Relaxed crystal structures

Y2Hf2N3 (C2/m), relaxed in r2SCAN+rVV10:
{"group": "C2/m", "cell": {"a": 11.437, "b": 3.36, "c": 5.692, "beta": 105.96}, "sites": [["Y", "4i", 0.3818, 0, 0.1519], ["Hf", "4i", 0.1404, 0, 0.3485], ["N", "2a", 0, 0, 0], ["N", "4i", 0.2521, 0, 0.7379]]}

Hf2AlSi2 (Immm), relaxed in r2SCAN+rVV10:
{"group": "Immm", "cell": {"a": 3.838, "b": 5.55, "c": 7.736}, "sites": [["Hf", "4i", 0, 0, 0.2916], ["Al", "2b", 0, 0.5, 0.5], ["Si", "4g", 0, 0.2865, 0]]}

HfMoSi (Pnma), relaxed in r2SCAN+rVV10:
{"group": "Pnma", "cell": {"a": 6.914, "b": 3.476, "c": 8.158}, "sites": [["Hf", "4c", 0.0439, 0.25, 0.1674], ["Mo", "4c", 0.1338, 0.25, 0.5626], ["Si", "4c", 0.2563, 0.25, 0.8631]]}

Hf3Ni4As4 (Pm), relaxed in r2SCAN+rVV10:
{"group": "Pm", "cell": {"a": 6.355, "b": 3.775, "c": 7.163, "beta": 90.02}, "sites": [["Hf", "1a", 0, 0, 0], ["Hf", "1a", 0.4906, 0, 0.1349], ["Hf", "1b", 0.5443, 0.5, 0.5118], ["Ni", "1a", 0.4034, 0, 0.7607], ["Ni", "1a", 0.8772, 0, 0.3781], ["Ni", "1b", 0.1721, 0.5, 0.2611], ["Ni", "1b", 0.657, 0.5, 0.8816], ["As", "1a", 0.2458, 0, 0.4535], ["As", "1a", 0.7866, 0, 0.6948], ["As", "1b", 0.2774, 0.5, 0.9217], ["As", "1b", 0.7885, 0.5, 0.1988]]}

Hf3Ni4As4 (Immm), relaxed in r2SCAN+rVV10:
{"group": "Immm", "cell": {"a": 12.607, "b": 6.905, "c": 3.729}, "sites": [["Hf", "2d", 0.5, 0, 0.5], ["Hf", "4e", 0.1207, 0, 0], ["Ni", "8n", 0.3211, 0.1981, 0], ["As", "4f", 0.2182, 0.5, 0], ["As", "4h", 0, 0.217, 0.5]]}

Hf3Ni4Ge2As2 (Immm), no spin, relaxed in r2SCAN+rVV10:
{"group": "Immm", "cell": {"a": 12.782, "b": 6.488, "c": 3.859}, "sites": [["Hf", "2d", 0.5, 0, 0.5], ["Hf", "4e", 0.1272, 0, 0], ["Ni", "8n", 0.3249, 0.199, 0], ["As", "4f", 0.2145, 0.5, 0], ["Ge", "4h", 0, 0.1987, 0.5]]}

Hf2AlSi2 (P4/mbm), relaxed in r2SCAN+rVV10:
{"group": "P4/mbm", "cell": {"a": 6.595, "c": 3.796}, "sites": [["Hf", "4h", 0.1733, 0.6733, 0.5], ["Al", "2a", 0, 0, 0], ["Si", "4g", 0.3723, 0.8723, 0]]}

Sc2AlSi2 (P4/mbm), no spin, relaxed in r2SCAN+rVV10:
{"group": "P4/mbm", "cell": {"a": 6.574, "c": 3.988}, "sites": [["Sc", "4h", 0.1758, 0.6758, 0.5], ["Al", "2a", 0, 0, 0], ["Si", "4g", 0.3739, 0.8739, 0]]}

HfZr2N (C2221), relaxed in r2SCAN+rVV10:
{"group": "C222_1", "cell": {"a": 5.649, "b": 9.667, "c": 5.234}, "sites": [["Hf", "4a", 0.3528, 0, 0], ["Zr", "8c", 0.8277, 0.1728, -0.0005], ["N", "4b", 0, 0.3347, 0.25]]}
